Relaxed structures: Fm-3m MgSe(100) on P41212 MgAs4(100)

6 cells of MgSe(100) on 1 of MgAs4(100), with [001] along [010]; the film is strained by −0.9% and −3.1% in the plane and +1.4% along its normal. The learned potential PET-MAD placed the film on the substrate, for up to three pairs of terminations. DFT then relaxed up to 6 Å on each side of the interface, with the rest of the substrate held and the rest of the film rigid, and the same atoms of each slab alone.

The interface (72 As, 60 Mg and 42 Se atoms), relaxed in r2SCAN+rVV10:
174
Lattice="5.4005 0 0 0 15.8457 0 0 0 57.6" pbc="T T F"
As 3.163 13.802 7.025
Mg 1.707 11.593 7.229
As 2.862 9.39 7.745
As 4.816 12.487 8.229
As 0.354 0.22 8.268
As 2.418 14.98 9.031
Mg 1.173 8.073 9.289
As 5.264 2.165 9.396
As 3.48 10.894 9.57
As 4.889 5.956 9.71
As 0.485 13.808 10.01
As 1.848 3.292 10.252
As 0.074 10.016 10.647
As 3.167 7.163 10.919
Mg 4.325 0.043 11.001
As 0.377 4.742 11.613
Mg 1.678 11.896 11.637
As 2.805 1.98 12.055
As 4.465 8.673 12.363
As 3.265 13.885 12.508
As 2.162 5.942 12.751
As 0.946 0.746 12.988
As 2.577 9.904 13.165
As 5.04 12.63 13.573
Mg 3.766 3.961 13.693
Mg 1.066 7.923 14.261
As 2.34 15.1 14.381
As 5.277 1.98 14.789
As 3.646 11.138 14.967
As 4.862 5.942 15.204
As 0.538 13.865 15.451
As 1.754 3.215 15.688
As 0.124 9.903 15.866
As 3.061 7.177 16.273
Mg 4.334 0 16.393
Mg 1.634 11.884 16.961
As 0.361 4.708 17.082
As 2.824 1.981 17.489
As 4.455 8.669 17.667
As 3.238 13.865 17.904
As 2.162 5.942 18.151
As 0.946 0.746 18.388
As 2.577 9.904 18.566
As 5.04 12.63 18.973
Mg 3.766 3.961 19.094
Mg 1.066 7.923 19.662
As 2.34 15.1 19.782
As 5.277 1.98 20.19
As 3.646 11.138 20.367
As 4.862 5.942 20.604
As 0.538 13.865 20.851
As 1.754 3.215 21.088
As 0.124 9.903 21.266
As 3.061 7.177 21.674
Mg 4.334 0 21.794
Mg 1.634 11.884 22.362
As 0.361 4.708 22.482
As 2.824 1.981 22.89
As 4.455 8.669 23.068
As 3.238 13.865 23.304
As 2.162 5.942 23.552
As 0.946 0.746 23.789
As 2.577 9.904 23.966
As 5.04 12.63 24.374
Mg 3.766 3.961 24.494
Mg 1.066 7.923 25.062
As 2.34 15.1 25.182
As 5.277 1.98 25.59
As 3.646 11.138 25.768
As 4.843 5.986 26.118
As 0.57 13.851 26.241
As 1.762 3.208 26.432
As 0.03 9.853 26.715
Mg 4.428 0 27.121
As 3.033 7.183 27.276
Mg 1.673 11.797 27.623
As 0.481 4.728 27.913
As 2.848 1.901 28.135
As 3.341 13.87 28.514
As 4.356 8.781 28.658
As 0.905 0.901 29.217
As 2.157 5.948 29.18
As 2.262 9.901 29.447
Mg 3.874 3.842 29.514
As 4.845 12.357 29.699
As 2.394 15.072 30.38
As 5.283 2.156 31.018
As 3.065 11.399 31.137
As 1.064 13.25 31.357
Mg 4.754 15.534 31.761
Mg 0.661 2.936 33.537
Se 0.611 5.582 33.812
Se 3.328 8.216 33.837
Se 3.318 2.946 33.856
Se 0.622 10.833 33.907
Mg 3.336 10.862 33.947
Se 3.393 13.675 33.877
Se 0.559 0.261 34.052
Mg 3.311 5.597 34.107
Mg 0.63 8.192 34.072
Mg 0.684 13.441 34.132
Mg 3.185 0.423 34.357
Mg 0.615 5.541 36.61
Mg 3.325 8.244 36.613
Se 0.618 2.931 36.705
Mg 3.321 2.986 36.665
Se 3.316 5.604 36.745
Se 0.624 8.203 36.741
Mg 0.621 10.84 36.676
Se 3.322 10.893 36.681
Mg 3.352 13.514 36.725
Mg 0.577 0.324 36.812
Se 0.645 13.501 36.77
Se 3.289 0.311 36.862
Se 0.617 0.305 39.502
Mg 3.317 0.305 39.502
Mg 0.617 2.946 39.502
Se 3.317 2.946 39.502
Se 0.617 5.587 39.502
Mg 3.317 5.587 39.502
Mg 0.617 8.228 39.502
Se 3.317 8.228 39.502
Se 0.617 10.868 39.502
Mg 3.317 10.868 39.502
Mg 0.617 13.509 39.502
Se 3.317 13.509 39.502
Mg 0.617 0.305 42.265
Se 3.317 0.305 42.265
Se 0.617 2.946 42.265
Mg 3.317 2.946 42.265
Mg 0.617 5.587 42.265
Se 3.317 5.587 42.265
Se 0.617 8.228 42.265
Mg 3.317 8.228 42.265
Mg 0.617 10.868 42.265
Se 3.317 10.868 42.265
Se 0.617 13.509 42.265
Mg 3.317 13.509 42.265
Se 0.617 0.305 45.029
Mg 3.317 0.305 45.029
Mg 0.617 2.946 45.029
Se 3.317 2.946 45.029
Se 0.617 5.587 45.029
Mg 3.317 5.587 45.029
Mg 0.617 8.228 45.029
Se 3.317 8.228 45.029
Se 0.617 10.868 45.029
Mg 3.317 10.868 45.029
Mg 0.617 13.509 45.029
Se 3.317 13.509 45.029
Se 3.317 0.304 47.745
Se 0.617 2.944 47.745
Se 3.317 5.585 47.745
Se 0.617 8.226 47.745
Se 3.317 10.867 47.745
Se 0.617 13.508 47.745
Mg 0.62 0.305 47.864
Mg 3.32 2.946 47.864
Mg 0.62 5.587 47.864
Mg 3.32 8.228 47.864
Mg 0.62 10.869 47.864
Mg 3.32 13.51 47.864
Mg 3.321 0.305 50.4
Mg 0.621 2.946 50.4
Mg 3.321 5.587 50.4
Mg 0.621 8.228 50.4
Mg 3.321 10.869 50.4
Mg 0.621 13.51 50.4
Se 0.62 0.303 50.628
Se 3.321 2.944 50.628
Se 0.62 5.585 50.628
Se 3.321 8.226 50.628
Se 0.62 10.867 50.628
Se 3.321 13.508 50.628

The strained slab of Fm-3m MgSe(100) alone (42 Mg and 42 Se atoms), relaxed in r2SCAN+rVV10:
84
Lattice="5.4005 0 0 0 15.8457 0 0 0 30.24" pbc="T T F"
Se 0.636 0.317 6.738
Se 3.336 2.958 6.738
Se 0.636 5.599 6.738
Se 3.336 8.24 6.738
Se 0.636 10.881 6.738
Se 3.336 13.522 6.738
Mg 3.335 0.317 6.987
Mg 0.635 2.958 6.987
Mg 3.335 5.599 6.987
Mg 0.635 8.24 6.987
Mg 3.335 10.881 6.987
Mg 0.635 13.522 6.987
Mg 0.634 0.316 9.522
Mg 3.334 2.957 9.522
Mg 0.634 5.598 9.522
Mg 3.334 8.239 9.522
Mg 0.634 10.88 9.522
Mg 3.334 13.521 9.522
Se 3.333 0.316 9.624
Se 0.633 2.957 9.624
Se 3.333 5.598 9.624
Se 0.633 8.239 9.624
Se 3.333 10.88 9.624
Se 0.633 13.521 9.624
Se 0.627 0.311 12.356
Mg 3.327 0.311 12.356
Mg 0.627 2.952 12.356
Se 3.327 2.952 12.356
Se 0.627 5.593 12.356
Mg 3.327 5.593 12.356
Mg 0.627 8.234 12.356
Se 3.327 8.234 12.356
Se 0.627 10.875 12.356
Mg 3.327 10.875 12.356
Mg 0.627 13.516 12.356
Se 3.327 13.516 12.356
Mg 0.627 0.311 15.12
Se 3.327 0.311 15.12
Se 0.627 2.952 15.12
Mg 3.327 2.952 15.12
Mg 0.627 5.593 15.12
Se 3.327 5.593 15.12
Se 0.627 8.234 15.12
Mg 3.327 8.234 15.12
Mg 0.627 10.875 15.12
Se 3.327 10.875 15.12
Se 0.627 13.516 15.12
Mg 3.327 13.516 15.12
Se 0.627 0.311 17.884
Mg 3.327 0.311 17.884
Mg 0.627 2.952 17.884
Se 3.327 2.952 17.884
Se 0.627 5.593 17.884
Mg 3.327 5.593 17.884
Mg 0.627 8.234 17.884
Se 3.327 8.234 17.884
Se 0.627 10.875 17.884
Mg 3.327 10.875 17.884
Mg 0.627 13.516 17.884
Se 3.327 13.516 17.884
Se 3.327 0.31 20.6
Se 0.627 2.951 20.6
Se 3.327 5.592 20.6
Se 0.627 8.233 20.6
Se 3.327 10.874 20.6
Se 0.627 13.515 20.6
Mg 0.629 0.312 20.719
Mg 3.33 2.953 20.719
Mg 0.629 5.594 20.719
Mg 3.33 8.235 20.719
Mg 0.629 10.876 20.719
Mg 3.33 13.516 20.719
Mg 3.331 0.312 23.255
Mg 0.631 2.953 23.255
Mg 3.331 5.593 23.255
Mg 0.631 8.234 23.255
Mg 3.331 10.875 23.255
Mg 0.631 13.516 23.255
Se 0.63 0.31 23.483
Se 3.33 2.951 23.483
Se 0.63 5.592 23.483
Se 3.33 8.233 23.483
Se 0.63 10.874 23.483
Se 3.33 13.515 23.483

The interface (72 As, 60 Mg and 42 Se atoms), relaxed in r2SCAN+rVV10:
174
Lattice="5.4005 0 0 0 15.8457 0 0 0 60.48" pbc="T T F"
As 2.732 2.511 7.902
Mg 4.222 0.405 7.981
As 3.221 13.855 8.39
As 1.204 1.001 8.94
As 4.999 12.583 9.47
Mg 3.665 3.809 10.005
As 2.402 15.122 10.294
As 5.34 1.953 10.78
As 3.64 11.221 10.956
As 4.871 5.984 11.072
As 0.599 13.863 11.294
As 1.708 3.222 11.74
As 0.035 9.971 11.737
As 3.026 7.196 12.117
Mg 4.367 15.784 12.269
Mg 1.687 11.908 12.817
As 0.295 4.761 12.997
As 2.847 1.95 13.437
As 4.453 8.678 13.524
As 3.256 13.863 13.799
As 2.162 5.942 14.031
As 0.946 0.746 14.268
As 2.577 9.904 14.445
As 5.04 12.63 14.853
Mg 3.766 3.961 14.973
Mg 1.066 7.923 15.541
As 2.34 15.1 15.661
As 5.277 1.98 16.069
As 3.646 11.138 16.247
As 4.862 5.942 16.484
As 0.538 13.865 16.731
As 1.754 3.215 16.968
As 0.124 9.903 17.146
As 3.061 7.177 17.553
Mg 4.334 0 17.674
Mg 1.634 11.884 18.241
As 0.361 4.708 18.362
As 2.824 1.981 18.769
As 4.455 8.669 18.947
As 3.238 13.865 19.184
As 2.162 5.942 19.431
As 0.946 0.746 19.668
As 2.577 9.904 19.846
As 5.04 12.63 20.253
Mg 3.766 3.961 20.374
Mg 1.066 7.923 20.942
As 2.34 15.1 21.062
As 5.277 1.98 21.47
As 3.646 11.138 21.647
As 4.862 5.942 21.884
As 0.538 13.865 22.131
As 1.754 3.215 22.368
As 0.124 9.903 22.546
As 3.061 7.177 22.954
Mg 4.334 0 23.074
Mg 1.634 11.884 23.642
As 0.361 4.708 23.762
As 2.824 1.981 24.17
As 4.455 8.669 24.348
As 3.238 13.865 24.584
As 2.162 5.942 24.832
As 0.946 0.746 25.069
As 2.577 9.904 25.246
As 5.04 12.63 25.654
Mg 3.766 3.961 25.774
Mg 1.066 7.923 26.342
As 2.34 15.1 26.463
As 5.277 1.98 26.87
As 3.646 11.138 27.048
As 4.89 5.904 27.31
As 0.557 13.857 27.53
As 1.737 3.222 27.796
As 0.149 9.93 27.876
As 3.013 7.077 28.33
Mg 4.344 15.8 28.448
Mg 1.646 11.934 29.069
As 0.349 4.668 29.237
As 4.425 8.648 29.569
As 2.747 2.032 29.707
As 3.289 13.897 30.053
As 1.09 0.552 30.266
As 2.268 5.805 30.27
As 2.646 9.928 30.518
As 5.067 12.596 31.11
Mg 1.035 7.959 31.227
As 2.401 15.162 31.942
As 3.825 10.845 32.428
As 0.666 13.776 32.967
As 5.375 9.205 33.221
Mg 1.435 11.289 33.654
Se 0.207 1.362 35.816
Se 2.891 3.991 35.848
Mg 0.188 14.581 35.844
Se 0.192 6.577 35.883
Mg 0.066 9.211 35.935
Se 2.795 9.343 35.932
Se 2.904 14.529 35.851
Se 0.28 11.921 36.021
Mg 2.908 1.351 36.084
Mg 0.19 3.971 36.11
Mg 2.89 6.636 36.102
Mg 3.037 11.958 36.318
Mg 0.201 1.326 38.625
Mg 2.892 3.99 38.63
Mg 0.194 6.627 38.649
Mg 2.895 14.574 38.647
Se 2.901 1.352 38.731
Se 2.893 6.63 38.742
Se 0.159 9.265 38.726
Mg 2.852 9.269 38.684
Se 0.198 14.548 38.692
Se 0.193 3.973 38.757
Mg 0.245 11.906 38.779
Se 2.932 11.924 38.843
Se 0.198 1.348 41.494
Mg 2.898 1.348 41.494
Mg 0.198 3.989 41.494
Se 2.898 3.989 41.494
Se 0.198 6.63 41.494
Mg 2.898 6.63 41.494
Mg 0.198 9.271 41.494
Se 2.898 9.271 41.494
Se 0.198 11.912 41.494
Mg 2.898 11.912 41.494
Mg 0.198 14.553 41.494
Se 2.898 14.553 41.494
Mg 0.198 1.348 44.258
Se 2.898 1.348 44.258
Se 0.198 3.989 44.258
Mg 2.898 3.989 44.258
Mg 0.198 6.63 44.258
Se 2.898 6.63 44.258
Se 0.198 9.271 44.258
Mg 2.898 9.271 44.258
Mg 0.198 11.912 44.258
Se 2.898 11.912 44.258
Se 0.198 14.553 44.258
Mg 2.898 14.553 44.258
Se 0.198 1.348 47.021
Mg 2.898 1.348 47.021
Mg 0.198 3.989 47.021
Se 2.898 3.989 47.021
Se 0.198 6.63 47.021
Mg 2.898 6.63 47.021
Mg 0.198 9.271 47.021
Se 2.898 9.271 47.021
Se 0.198 11.912 47.021
Mg 2.898 11.912 47.021
Mg 0.198 14.553 47.021
Se 2.898 14.553 47.021
Se 2.898 1.347 49.737
Se 0.198 3.988 49.737
Se 2.898 6.629 49.737
Se 0.198 9.27 49.737
Se 2.898 11.911 49.737
Se 0.198 14.552 49.737
Mg 0.201 1.348 49.857
Mg 2.901 3.989 49.857
Mg 0.201 6.63 49.857
Mg 2.901 9.271 49.857
Mg 0.201 11.912 49.857
Mg 2.901 14.553 49.857
Mg 2.902 1.348 52.393
Mg 0.202 3.989 52.393
Mg 2.902 6.63 52.393
Mg 0.202 9.271 52.393
Mg 2.902 11.912 52.393
Mg 0.202 14.553 52.393
Se 0.201 1.346 52.621
Se 2.901 3.987 52.621
Se 0.201 6.628 52.621
Se 2.901 9.269 52.621
Se 0.201 11.91 52.621
Se 2.901 14.551 52.621
